Relaxed structures from a DFT study of these cases:
- HfCl4 adsorbed on a full inhibitor layer of (dimethylamino)dimethyl(octyl)silane (bound by SiMe2(nOct)(NMe2) → SiC12H28N* + ½ H2; 1.3 per nm²) on bare Cu(111)
- the reaction HfCl4 → HfCl3* + Cl* at a full inhibitor layer of (dimethylamino)dimethyl(octyl)silane (bound by SiMe2(nOct)(NMe2) → SiC12H28N* + ½ H2; 1.3 per nm²) on bare Cu(111)
- the reaction [C12H28NSi]* + HfCl4 → Cl* + [C12H28NSi]HfCl3* at a full inhibitor layer of (dimethylamino)dimethyl(octyl)silane (bound by SiMe2(nOct)(NMe2) → SiC12H28N* + ½ H2; 1.3 per nm²) on bare Cu(111)
- HfCl4 adsorbed on a full inhibitor layer of (dimethylamino)dimethyl(octyl)silane (bound by SiMe2(nOct)(NMe2) → SiC12H28N* + ½ H2; 1.3 per nm²), less one molecule per cell, on bare Cu(111)
- the reaction HfCl4 → HfCl3* + Cl* at a full inhibitor layer of (dimethylamino)dimethyl(octyl)silane (bound by SiMe2(nOct)(NMe2) → SiC12H28N* + ½ H2; 1.3 per nm²), less one molecule per cell, on bare Cu(111)

They can include metastable forms and reference structures, such as a clean host or a free molecule. Learned potentials proposed many of the starting structures, and made any amorphous part.

A slab (C24Cl4Cu108H56HfN2Si2), relaxed in r2SCAN+rVV10 with the first 54 atoms held:
197
Lattice="13.0813 0 0 -6.5407 11.3288 0 0 0 27.5" pbc="T T F"
Cu 2.907 0 6
Cu 7.267 0 6
Cu 11.628 0 6
Cu 0.727 1.259 6
Cu 5.087 1.259 6
Cu 9.448 1.259 6
Cu -1.454 2.518 6
Cu 2.907 2.518 6
Cu 7.267 2.518 6
Cu 0.727 3.776 6
Cu 5.087 3.776 6
Cu 9.448 3.776 6
Cu -1.454 5.035 6
Cu 2.907 5.035 6
Cu 7.267 5.035 6
Cu -3.634 6.294 6
Cu 0.727 6.294 6
Cu 5.087 6.294 6
Cu -1.454 7.553 6
Cu 2.907 7.553 6
Cu 7.267 7.553 6
Cu -3.634 8.811 6
Cu 0.727 8.811 6
Cu 5.087 8.811 6
Cu -5.814 10.07 6
Cu -1.453 10.07 6
Cu 2.907 10.07 6
Cu 1.454 0 8.055
Cu 5.814 0 8.055
Cu 10.174 0 8.055
Cu -0.727 1.259 8.055
Cu 3.634 1.259 8.055
Cu 7.994 1.259 8.055
Cu 1.454 2.518 8.055
Cu 5.814 2.518 8.055
Cu 10.174 2.518 8.055
Cu -0.727 3.776 8.055
Cu 3.634 3.776 8.055
Cu 7.994 3.776 8.055
Cu -2.907 5.035 8.055
Cu 1.454 5.035 8.055
Cu 5.814 5.035 8.055
Cu -0.727 6.294 8.055
Cu 3.634 6.294 8.055
Cu 7.994 6.294 8.055
Cu -2.907 7.553 8.055
Cu 1.454 7.553 8.055
Cu 5.814 7.553 8.055
Cu -5.087 8.811 8.055
Cu -0.727 8.811 8.055
Cu 3.634 8.811 8.055
Cu -2.907 10.07 8.055
Cu 1.454 10.07 8.055
Cu 5.814 10.07 8.055
Cu 2.174 1.247 10.078
Cu 6.55 1.218 10.125
Cu 10.903 1.256 10.113
Cu -0.012 2.506 10.109
Cu 4.361 2.514 10.086
Cu 8.716 2.505 10.08
Cu 2.16 3.762 10.104
Cu 6.529 3.768 10.09
Cu 10.9 3.763 10.116
Cu -0.018 5.012 10.098
Cu 4.369 5.032 10.102
Cu 8.71 5.027 10.088
Cu -2.183 6.27 10.106
Cu 2.178 6.28 10.067
Cu 6.513 6.282 10.131
Cu 4.377 7.512 10.122
Cu 8.712 7.54 10.083
Cu -0.004 7.566 10.095
Cu -2.186 8.828 10.125
Cu 2.173 8.807 10.081
Cu 6.534 8.799 10.09
Cu -4.374 10.06 10.088
Cu -0.032 10.065 10.141
Cu 4.334 10.053 10.104
Cu -2.18 11.304 10.129
Cu 2.163 11.312 10.093
Cu 6.53 11.313 10.087
Cu 0.73 1.212 12.11
Cu 5.078 1.261 12.111
Cu 9.443 1.269 12.104
Cu 2.91 2.485 12.112
Cu 7.262 2.496 12.106
Cu 5.08 3.749 12.128
Cu 9.404 3.771 12.116
Cu 2.885 5.016 12.084
Cu 7.277 5.015 12.115
Cu 0.732 6.308 12.065
Cu 9.418 6.294 12.129
Cu -1.469 7.548 12.092
Cu 2.918 7.522 12.073
Cu 7.251 7.546 12.129
Cu -3.681 8.791 12.113
Cu 0.729 8.793 12.138
Cu 5.083 8.791 12.118
Cu 7.251 10.046 12.138
Cu -3.673 11.32 12.115
Cu 5.084 11.3 12.127
Cu 11.601 2.467 12.181
Cu 0.76 3.753 12.157
Cu -1.49 5.066 12.175
Cu 2.92 10.066 12.152
Cu 0.742 11.289 12.237
Cu -1.519 10.081 12.34
Cu 5.052 6.24 12.365
C 1.327 10.113 13.908
Cl -0.685 3.806 14.06
H 1.243 9.013 14.064
H 1.619 6.423 14.234
C 5.193 5.45 14.255
H 2.334 10.353 14.29
H 5.105 4.356 14.351
H 6.086 1.76 14.527
H 2.6 3.956 14.45
H 6.245 5.674 14.497
H -0.856 8.055 14.621
H -2.606 8.273 14.616
N -1.505 10.078 14.614
H 8.573 1.622 14.663
H 3.633 8.367 14.689
H -5.774 10.508 14.657
H 3.944 0.551 14.833
H -3.575 10.411 14.771
H 4.94 10.576 14.843
H 9.907 3.632 14.938
H 6.108 8.343 14.862
H 7.454 3.815 14.983
C -1.669 8.67 15.021
Si 0.084 10.734 15.139
H 1.271 1.337 15.245
H 8.853 5.884 15.242
C -2.644 10.838 15.154
C 1.466 6.315 15.32
C 6.567 1.259 15.38
C 2.487 4.081 15.539
H 0.518 5.809 15.491
H -0.426 1.421 15.639
C 7.978 1.828 15.567
Si 4.262 6.214 15.622
C 4.109 8.061 15.632
C 5.503 8.688 15.715
C 5.497 10.208 15.718
C -6.163 10.748 15.658
C 7.991 3.331 15.81
H 1.511 3.685 15.822
H 1.45 7.31 15.768
C 0.509 0.92 15.916
C 9.399 3.902 15.871
N 2.578 5.524 15.91
H -2.599 5.761 15.872
H 3.286 3.512 16.029
C 9.454 5.418 16.038
H -1.691 8.568 16.113
H 5.953 1.478 16.265
H -2.676 10.795 16.255
H 8.493 1.322 16.394
H -5.53 10.196 16.367
H 3.477 8.428 16.45
H 8.371 7.824 16.619
H 6.021 8.348 16.621
H 4.965 10.574 16.604
H 9.969 3.419 16.676
H 7.43 3.55 16.727
C 0.475 10.034 16.846
H 0.545 8.945 16.868
H 6.073 6.143 17.116
H 1.435 10.429 17.189
H 5.306 4.595 17.312
C 5.097 5.665 17.262
C 0.873 1.26 17.36
C 8.971 5.912 17.398
H -3.169 7.841 17.443
H 0.964 2.346 17.472
C -4.182 7.432 17.498
H 1.866 0.847 17.587
H 7.982 5.492 17.613
H -0.278 10.327 17.585
Hf 2.533 5.459 18.076
H 11.969 1.157 18.176
Cl 0.244 5.119 18.213
H 9.63 5.523 18.185
H 4.843 6.028 18.273
C -0.115 0.765 18.41
H 6.347 11.002 18.361
H 7.19 7.578 18.835
C 8.225 7.928 18.77
H -4.875 9.019 18.817
Cl 2.725 7.508 19.143
Cl 3.321 3.613 19.249
H -4.335 7.565 19.659
C 0.287 1.181 19.819
H 0.33 2.269 19.907
H 1.277 0.793 20.072
H -0.417 0.81 20.566

A slab (C24Cu108H56N2Si2), relaxed in r2SCAN+rVV10 with the first 54 atoms held:
192
Lattice="13.0813 0 0 -6.5407 11.3288 0 0 0 27.5" pbc="T T F"
Cu 2.907 0 6
Cu 7.267 0 6
Cu 11.628 0 6
Cu 0.727 1.259 6
Cu 5.087 1.259 6
Cu 9.448 1.259 6
Cu -1.454 2.518 6
Cu 2.907 2.518 6
Cu 7.267 2.518 6
Cu 0.727 3.776 6
Cu 5.087 3.776 6
Cu 9.448 3.776 6
Cu -1.454 5.035 6
Cu 2.907 5.035 6
Cu 7.267 5.035 6
Cu -3.634 6.294 6
Cu 0.727 6.294 6
Cu 5.087 6.294 6
Cu -1.454 7.553 6
Cu 2.907 7.553 6
Cu 7.267 7.553 6
Cu -3.634 8.811 6
Cu 0.727 8.811 6
Cu 5.087 8.811 6
Cu -5.814 10.07 6
Cu -1.453 10.07 6
Cu 2.907 10.07 6
Cu 1.454 0 8.055
Cu 5.814 0 8.055
Cu 10.174 0 8.055
Cu -0.727 1.259 8.055
Cu 3.634 1.259 8.055
Cu 7.994 1.259 8.055
Cu 1.454 2.518 8.055
Cu 5.814 2.518 8.055
Cu 10.174 2.518 8.055
Cu -0.727 3.776 8.055
Cu 3.634 3.776 8.055
Cu 7.994 3.776 8.055
Cu -2.907 5.035 8.055
Cu 1.454 5.035 8.055
Cu 5.814 5.035 8.055
Cu -0.727 6.294 8.055
Cu 3.634 6.294 8.055
Cu 7.994 6.294 8.055
Cu -2.907 7.553 8.055
Cu 1.454 7.553 8.055
Cu 5.814 7.553 8.055
Cu -5.087 8.811 8.055
Cu -0.727 8.811 8.055
Cu 3.634 8.811 8.055
Cu -2.907 10.07 8.055
Cu 1.454 10.07 8.055
Cu 5.814 10.07 8.055
Cu 6.549 1.217 10.119
Cu 10.896 1.246 10.089
Cu 2.175 1.251 10.075
Cu -0.008 2.498 10.083
Cu 4.366 2.526 10.104
Cu 8.717 2.508 10.081
Cu 2.18 3.788 10.133
Cu 6.525 3.771 10.091
Cu 10.892 3.763 10.092
Cu -0.019 5.02 10.078
Cu 8.699 5.022 10.109
Cu -2.19 6.282 10.082
Cu 2.177 6.261 10.118
Cu 6.522 6.279 10.103
Cu 4.375 7.513 10.114
Cu 8.718 7.536 10.086
Cu 0.002 7.56 10.098
Cu -2.177 8.823 10.135
Cu 2.175 8.803 10.078
Cu 6.538 8.798 10.082
Cu -4.369 10.058 10.086
Cu -0.029 10.063 10.141
Cu 4.333 10.057 10.104
Cu -2.179 11.3 10.125
Cu 2.166 11.316 10.097
Cu 6.535 11.312 10.088
Cu 4.329 5.027 10.15
Cu 0.708 1.247 12.118
Cu 5.083 1.259 12.099
Cu 9.465 1.273 12.111
Cu 2.895 2.483 12.096
Cu 7.285 2.481 12.085
Cu 11.611 2.504 12.14
Cu 0.669 3.745 12.1
Cu 9.441 3.767 12.135
Cu -1.479 5.014 12.136
Cu 7.285 5.027 12.146
Cu 0.676 6.275 12.091
Cu 9.44 6.285 12.132
Cu -1.475 7.523 12.101
Cu 2.923 7.517 12.067
Cu 7.27 7.561 12.113
Cu -3.671 8.793 12.115
Cu 0.731 8.768 12.129
Cu 5.09 8.796 12.096
Cu 7.255 10.058 12.132
Cu -3.678 11.322 12.106
Cu 5.084 11.317 12.117
Cu 5.088 3.759 12.166
Cu 5.098 6.246 12.248
Cu 2.921 10.068 12.153
Cu 0.751 11.279 12.227
Cu 2.817 5.018 12.347
Cu -1.509 10.079 12.341
C 1.372 10.037 13.865
C 5.536 5.16 13.971
H 1.249 8.939 14.033
H 5.528 4.06 14.135
H 2.385 10.232 14.26
H 6.523 5.465 14.351
H 3.554 8.003 14.425
H 6.304 1.709 14.454
H 1.719 3.121 14.56
N 2.692 4.992 14.617
H -2.637 8.346 14.615
N -1.461 10.104 14.602
H 3.476 3.023 14.706
H 7.852 3.652 14.659
H 0.596 5.217 14.709
H 6.048 8.038 14.652
H -0.897 8.055 14.663
H 4.771 10.165 14.691
H 4.08 0.631 14.799
H 12.344 0.953 14.836
H 8.819 1.407 14.764
H 1.503 6.732 14.8
H 7.247 10.048 14.799
H -3.517 10.543 14.758
H 1.003 0.972 14.916
C 2.594 3.581 15.032
H 9.241 5.788 15.039
C -1.692 8.711 15.031
H 10.265 3.515 15.126
C 1.496 5.689 15.12
Si 0.164 10.689 15.115
C -2.562 10.926 15.134
Si 4.234 5.736 15.162
C 6.731 1.216 15.341
C 4.044 7.591 15.321
C 0.109 0.669 15.477
C 5.396 8.286 15.505
C 8.153 1.746 15.574
C 8.196 3.266 15.63
C 5.296 9.804 15.59
C 6.666 10.474 15.632
C 9.575 3.844 15.915
C 9.587 5.37 15.997
H 2.491 3.485 16.121
H -2.46 5.716 16.117
H -1.742 8.634 16.124
H 6.09 1.492 16.189
H 1.435 5.648 16.218
H 3.383 7.817 16.169
H -2.592 10.901 16.235
H 7.471 3.613 16.376
H -4.485 7.947 16.422
H 5.906 7.9 16.396
H 4.677 10.094 16.447
H 8.561 1.331 16.504
H 0.071 2.547 16.501
H -5.881 10.19 16.549
H 0.657 8.84 16.735
C 0.054 1.482 16.766
C 0.567 9.928 16.786
H 9.956 3.431 16.858
H 4.871 4.028 16.889
C 4.596 5.085 16.89
H 11.014 1.299 17.03
H 7.681 5.693 16.957
C 8.737 5.922 17.138
H 1.526 10.317 17.137
H 5.431 5.639 17.329
C -4.202 7.424 17.345
H 0.965 1.3 17.353
H -3.148 7.663 17.521
H -0.182 10.169 17.547
C 11.918 1.23 17.646
H 3.738 5.212 17.557
H 11.947 0.209 18.041
H 9.005 5.403 18.069
H -1.288 3.247 18.425
H 6.984 7.726 18.365
C 8.047 7.939 18.511
H -4.929 9.018 18.637
C -1.247 2.22 18.8
H -0.368 2.145 19.445
H 10.951 2.053 19.419
H 8.349 7.462 19.446

A slab (C12Cl4Cu108H28HfNSi), relaxed in r2SCAN+rVV10 with the first 54 atoms held:
155
Lattice="13.0813 0 0 -6.5407 11.3288 0 0 0 25" pbc="T T F"
Cu 2.907 0 6
Cu 7.267 0 6
Cu 11.628 0 6
Cu 0.727 1.259 6
Cu 5.087 1.259 6
Cu 9.448 1.259 6
Cu -1.454 2.518 6
Cu 2.907 2.518 6
Cu 7.267 2.518 6
Cu 0.727 3.776 6
Cu 5.087 3.776 6
Cu 9.448 3.776 6
Cu -1.454 5.035 6
Cu 2.907 5.035 6
Cu 7.267 5.035 6
Cu -3.634 6.294 6
Cu 0.727 6.294 6
Cu 5.087 6.294 6
Cu -1.454 7.553 6
Cu 2.907 7.553 6
Cu 7.267 7.553 6
Cu -3.634 8.811 6
Cu 0.727 8.811 6
Cu 5.087 8.811 6
Cu -5.814 10.07 6
Cu -1.453 10.07 6
Cu 2.907 10.07 6
Cu 1.454 0 8.056
Cu 5.814 0 8.056
Cu 10.174 0 8.056
Cu -0.727 1.259 8.056
Cu 3.634 1.259 8.056
Cu 7.994 1.259 8.056
Cu 1.454 2.518 8.056
Cu 5.814 2.518 8.056
Cu 10.174 2.518 8.056
Cu -0.727 3.776 8.056
Cu 3.634 3.776 8.056
Cu 7.994 3.776 8.056
Cu -2.907 5.035 8.056
Cu 1.454 5.035 8.056
Cu 5.814 5.035 8.056
Cu -0.727 6.294 8.056
Cu 3.634 6.294 8.056
Cu 7.994 6.294 8.056
Cu -2.907 7.553 8.056
Cu 1.454 7.553 8.056
Cu 5.814 7.553 8.056
Cu -5.087 8.811 8.056
Cu -0.727 8.811 8.056
Cu 3.634 8.811 8.056
Cu -2.907 10.07 8.056
Cu 1.454 10.07 8.056
Cu 5.814 10.07 8.056
Cu 2.176 1.228 10.112
Cu 6.532 1.24 10.084
Cu 10.891 1.25 10.097
Cu -0.005 2.509 10.081
Cu 4.35 2.503 10.079
Cu 8.713 2.504 10.09
Cu 2.186 3.79 10.131
Cu 6.538 3.775 10.092
Cu 10.884 3.769 10.09
Cu -0.011 5.027 10.088
Cu 4.338 5.036 10.143
Cu 8.69 5.027 10.12
Cu -2.183 6.295 10.117
Cu 2.188 6.264 10.129
Cu 6.527 6.279 10.093
Cu -0.02 7.544 10.119
Cu 4.367 7.522 10.118
Cu 8.705 7.535 10.08
Cu -2.174 8.777 10.079
Cu 2.173 8.797 10.082
Cu 6.536 8.791 10.093
Cu -4.361 10.073 10.094
Cu -0.007 10.061 10.088
Cu 4.35 10.058 10.09
Cu -2.207 11.311 10.108
Cu 2.17 11.318 10.095
Cu 6.531 11.315 10.094
Cu 5.096 1.224 12.111
Cu 9.432 1.239 12.133
Cu 0.699 1.256 12.106
Cu 2.895 2.49 12.087
Cu 7.263 2.481 12.115
Cu 11.606 2.505 12.125
Cu 5.083 3.704 12.072
Cu 0.699 3.751 12.112
Cu 9.419 3.762 12.122
Cu -1.465 4.993 12.117
Cu 0.718 6.269 12.099
Cu 9.426 6.274 12.118
Cu 2.895 7.561 12.104
Cu 7.284 7.558 12.135
Cu -3.631 8.782 12.078
Cu 0.734 8.805 12.123
Cu 5.077 8.826 12.106
Cu -1.46 10.032 12.107
Cu 7.258 10.049 12.109
Cu 2.893 10.068 12.125
Cu 0.714 11.305 12.136
Cu 5.077 11.322 12.127
Cu 7.223 5.024 12.195
Cu 5.117 6.293 12.205
Cu -1.459 7.532 12.258
Cu -3.637 11.295 12.261
Cu 2.909 5.027 12.354
C 5.97 5.908 14.008
H 6.438 4.946 14.277
H 5.413 8.877 14.329
H 5.732 11.323 14.325
H 10.38 1.802 14.437
H 8.827 3.878 14.442
H 6.656 6.68 14.388
H 3.091 8.061 14.425
H 2.61 2.918 14.475
N 3.107 4.974 14.517
H 4.349 3.242 14.589
Cl -1.479 7.082 14.632
Hf -2.694 9.255 14.557
Cl 2.63 0.089 14.654
H 1.029 4.673 14.752
H 1.521 6.371 14.769
C 3.362 3.575 14.925
H 3.557 10.51 15.027
C 1.801 5.369 15.094
Si 4.45 6.055 15.088
H -1.838 3.968 15.167
C 3.782 7.801 15.243
C 4.895 8.844 15.308
C 5.549 11.262 15.418
C 10.534 1.974 15.519
C 9.119 4.084 15.484
H -0.401 1.981 15.601
H 9.118 5.168 15.613
Cl -0.849 10.267 15.606
C 4.429 10.256 15.644
C 10.479 3.473 15.781
H 6.483 10.868 15.833
C 11.854 1.344 15.944
Cl -4.407 8.274 15.855
H 9.694 1.476 16.016
H 3.302 3.457 16.013
H 5.674 8.547 16.019
H 8.34 3.655 16.121
H 1.823 5.341 16.192
H 3.177 7.842 16.158
H 4.09 10.289 16.687
H 10.752 3.672 16.824
H 5.43 4.538 16.827
C 4.928 5.506 16.817
H 11.91 1.339 17.04
H 5.628 6.237 17.231
H 4.07 5.455 17.493

A slab (C12Cl4Cu108H28HfNSi), relaxed in r2SCAN+rVV10 with the first 54 atoms held:
155
Lattice="13.0813 0 0 -6.5407 11.3288 0 0 0 25" pbc="T T F"
Cu 2.907 0 6
Cu 7.267 0 6
Cu 11.628 0 6
Cu 0.727 1.259 6
Cu 5.087 1.259 6
Cu 9.448 1.259 6
Cu -1.454 2.518 6
Cu 2.907 2.518 6
Cu 7.267 2.518 6
Cu 0.727 3.776 6
Cu 5.087 3.776 6
Cu 9.448 3.776 6
Cu -1.454 5.035 6
Cu 2.907 5.035 6
Cu 7.267 5.035 6
Cu -3.634 6.294 6
Cu 0.727 6.294 6
Cu 5.087 6.294 6
Cu -1.454 7.553 6
Cu 2.907 7.553 6
Cu 7.267 7.553 6
Cu -3.634 8.811 6
Cu 0.727 8.811 6
Cu 5.087 8.811 6
Cu -5.814 10.07 6
Cu -1.453 10.07 6
Cu 2.907 10.07 6
Cu 1.454 0 8.056
Cu 5.814 0 8.056
Cu 10.174 0 8.056
Cu -0.727 1.259 8.056
Cu 3.634 1.259 8.056
Cu 7.994 1.259 8.056
Cu 1.454 2.518 8.056
Cu 5.814 2.518 8.056
Cu 10.174 2.518 8.056
Cu -0.727 3.776 8.056
Cu 3.634 3.776 8.056
Cu 7.994 3.776 8.056
Cu -2.907 5.035 8.056
Cu 1.454 5.035 8.056
Cu 5.814 5.035 8.056
Cu -0.727 6.294 8.056
Cu 3.634 6.294 8.056
Cu 7.994 6.294 8.056
Cu -2.907 7.553 8.056
Cu 1.454 7.553 8.056
Cu 5.814 7.553 8.056
Cu -5.087 8.811 8.056
Cu -0.727 8.811 8.056
Cu 3.634 8.811 8.056
Cu -2.907 10.07 8.056
Cu 1.454 10.07 8.056
Cu 5.814 10.07 8.056
Cu 4.347 0.012 10.078
Cu 2.171 1.241 10.088
Cu 6.522 1.237 10.108
Cu 10.897 1.242 10.087
Cu -0.009 2.498 10.079
Cu 4.372 2.508 10.138
Cu 8.714 2.498 10.085
Cu 2.185 3.783 10.124
Cu 6.53 3.765 10.092
Cu 10.89 3.761 10.084
Cu -0.013 5.023 10.081
Cu 4.325 5.023 10.131
Cu 8.695 5.019 10.11
Cu -2.181 6.293 10.119
Cu 2.181 6.26 10.127
Cu 6.522 6.272 10.095
Cu 4.37 7.509 10.122
Cu 8.713 7.535 10.09
Cu -0.025 7.551 10.115
Cu -2.193 8.773 10.077
Cu 2.173 8.792 10.085
Cu 6.534 8.797 10.082
Cu -4.362 10.057 10.092
Cu 0.003 10.061 10.055
Cu 4.348 10.051 10.083
Cu 2.17 11.313 10.097
Cu 6.531 11.307 10.09
Cu -1.461 10.055 12.001
Cu 0.712 1.23 12.113
Cu 9.45 1.231 12.12
Cu 2.878 2.474 12.096
Cu 7.303 2.489 12.091
Cu 11.608 2.485 12.12
Cu 0.67 3.737 12.087
Cu 5.085 3.766 12.131
Cu 9.439 3.755 12.123
Cu -1.473 5.005 12.111
Cu 0.687 6.282 12.091
Cu 9.426 6.273 12.116
Cu 2.888 7.552 12.098
Cu 7.272 7.568 12.098
Cu -3.65 8.807 12.126
Cu 0.72 8.816 12.135
Cu 5.084 8.795 12.099
Cu 2.912 10.052 12.132
Cu 7.253 10.062 12.131
Cu 0.735 11.278 12.134
Cu 5.075 11.304 12.121
Cu 5.078 1.229 12.22
Cu 7.268 5.034 12.17
Cu 5.086 6.256 12.216
Cu -3.641 11.293 12.15
Cu 2.824 5.012 12.348
Cu -1.474 7.548 12.261
C 5.615 5.094 13.89
H 5.578 4 14.092
H 6.596 5.386 14.302
H 3.498 7.965 14.393
Cl 5.968 1.224 14.512
H 1.737 3.085 14.529
H -1.621 4.145 14.53
N 2.747 4.949 14.519
H 5.979 8.219 14.489
Hf -1.122 10.075 14.52
H -0.654 1.732 14.606
H 3.501 2.955 14.657
H 0.65 5.19 14.659
H 1.559 6.71 14.693
Cl -1.624 7.667 14.705
H 6.921 10.641 14.784
H 4.519 10.226 14.896
C 2.632 3.541 14.968
C 1.56 5.673 15.03
Si 4.299 5.697 15.075
C 4.063 7.543 15.241
H 10.03 3.561 15.37
C 5.37 8.321 15.404
H 11.008 1.189 15.48
C -2.041 3.953 15.527
Cl 0.978 9.713 15.534
C 12.014 1.604 15.622
C 5.154 9.803 15.687
Cl -3.086 10.633 15.683
C 6.468 10.567 15.786
H -2.124 4.915 16.036
H 2.543 3.479 16.06
H 1.525 5.659 16.128
H 3.425 7.711 16.119
H 5.978 7.888 16.208
C -1.178 2.965 16.297
C -0.191 0.63 16.399
H -0.172 3.382 16.435
H 7.175 9.98 16.382
H 0.813 1.059 16.501
H 4.584 9.91 16.62
H 4.929 3.959 16.761
C 4.702 5.027 16.777
H 5.583 5.542 17.168
H -1.586 2.829 17.305
H 12.495 0.534 17.419
H 3.886 5.193 17.487

A slab (C12Cu108H28NSi), relaxed in r2SCAN+rVV10 with the first 54 atoms held:
150
Lattice="13.0813 0 0 -6.5407 11.3288 0 0 0 25" pbc="T T F"
Cu 2.907 0 6
Cu 7.267 0 6
Cu 11.628 0 6
Cu 0.727 1.259 6
Cu 5.087 1.259 6
Cu 9.448 1.259 6
Cu -1.454 2.518 6
Cu 2.907 2.518 6
Cu 7.267 2.518 6
Cu 0.727 3.776 6
Cu 5.087 3.776 6
Cu 9.448 3.776 6
Cu -1.454 5.035 6
Cu 2.907 5.035 6
Cu 7.267 5.035 6
Cu -3.634 6.294 6
Cu 0.727 6.294 6
Cu 5.087 6.294 6
Cu -1.454 7.553 6
Cu 2.907 7.553 6
Cu 7.267 7.553 6
Cu -3.634 8.811 6
Cu 0.727 8.811 6
Cu 5.087 8.811 6
Cu -5.814 10.07 6
Cu -1.453 10.07 6
Cu 2.907 10.07 6
Cu 1.454 0 8.056
Cu 5.814 0 8.056
Cu 10.174 0 8.056
Cu -0.727 1.259 8.056
Cu 3.634 1.259 8.056
Cu 7.994 1.259 8.056
Cu 1.454 2.518 8.056
Cu 5.814 2.518 8.056
Cu 10.174 2.518 8.056
Cu -0.727 3.776 8.056
Cu 3.634 3.776 8.056
Cu 7.994 3.776 8.056
Cu -2.907 5.035 8.056
Cu 1.454 5.035 8.056
Cu 5.814 5.035 8.056
Cu -0.727 6.294 8.056
Cu 3.634 6.294 8.056
Cu 7.994 6.294 8.056
Cu -2.907 7.553 8.056
Cu 1.454 7.553 8.056
Cu 5.814 7.553 8.056
Cu -5.087 8.811 8.056
Cu -0.727 8.811 8.056
Cu 3.634 8.811 8.056
Cu -2.907 10.07 8.056
Cu 1.454 10.07 8.056
Cu 5.814 10.07 8.056
Cu 2.171 1.246 10.086
Cu 6.532 1.245 10.091
Cu 10.89 1.245 10.096
Cu -0.007 2.499 10.086
Cu 4.366 2.522 10.115
Cu 8.716 2.507 10.089
Cu 2.186 3.785 10.135
Cu 6.533 3.77 10.097
Cu 10.892 3.766 10.093
Cu -0.012 5.024 10.086
Cu 4.332 5.023 10.147
Cu 8.696 5.026 10.121
Cu -2.188 6.285 10.091
Cu 2.182 6.26 10.134
Cu 6.526 6.279 10.102
Cu -0.007 7.546 10.087
Cu 4.367 7.51 10.126
Cu 8.716 7.54 10.093
Cu -2.188 8.801 10.098
Cu 2.171 8.797 10.086
Cu 6.534 8.798 10.086
Cu -4.366 10.058 10.095
Cu -0.011 10.062 10.097
Cu 4.345 10.055 10.085
Cu -2.19 11.316 10.092
Cu 2.169 11.317 10.096
Cu 6.529 11.312 10.095
Cu 0.712 1.235 12.127
Cu 5.081 1.229 12.129
Cu 9.441 1.237 12.141
Cu 2.893 2.476 12.105
Cu 7.283 2.468 12.108
Cu 11.603 2.496 12.126
Cu 0.674 3.746 12.097
Cu 9.432 3.757 12.133
Cu -1.479 5.022 12.126
Cu 0.672 6.292 12.107
Cu 9.444 6.286 12.136
Cu -1.474 7.543 12.137
Cu 2.891 7.559 12.103
Cu 7.278 7.571 12.113
Cu -3.639 8.801 12.142
Cu 0.712 8.797 12.128
Cu 5.085 8.8 12.097
Cu -1.464 10.055 12.139
Cu 2.89 10.06 12.131
Cu 7.264 10.059 12.13
Cu -3.644 11.306 12.135
Cu 0.716 11.303 12.141
Cu 5.072 11.306 12.122
Cu 5.091 3.741 12.157
Cu 7.275 5.031 12.174
Cu 5.1 6.254 12.23
Cu 2.831 5.028 12.349
C 5.642 5.098 13.908
H 5.564 4 14.091
H 6.64 5.343 14.311
H 3.727 8.017 14.359
H 0.222 0.815 14.544
H -0.774 3.062 14.55
H 5.092 10.126 14.5
H 1.752 3.174 14.554
N 2.789 5.018 14.558
H 3.506 3.017 14.701
H 0.7 5.3 14.692
H 1.641 6.798 14.71
H 6.259 8.033 14.832
H 9.856 3.243 14.972
C 2.644 3.617 15.008
Si 4.357 5.731 15.104
C 1.619 5.766 15.062
H 10.996 1.05 15.327
C 4.176 7.585 15.268
H -2.401 4.751 15.36
C 5.329 9.83 15.537
C 0.024 0.737 15.628
C -1.17 2.97 15.576
C 5.491 8.314 15.569
H -5.622 10.116 15.582
C 10.582 3.703 15.653
C 11.811 1.488 15.917
C 6.564 10.587 16.009
H 0.863 1.242 16.123
H 2.539 3.557 16.099
H 3.458 7.787 16.074
H 4.455 10.116 16.132
H -0.431 3.451 16.227
H 1.583 5.76 16.162
H 5.877 8.003 16.547
H 10.161 3.668 16.66
H 4.998 4.018 16.825
C 4.734 5.077 16.821
H 11.528 1.368 16.971
H 6.654 10.482 17.098
H 5.581 5.628 17.236
H 3.89 5.22 17.502
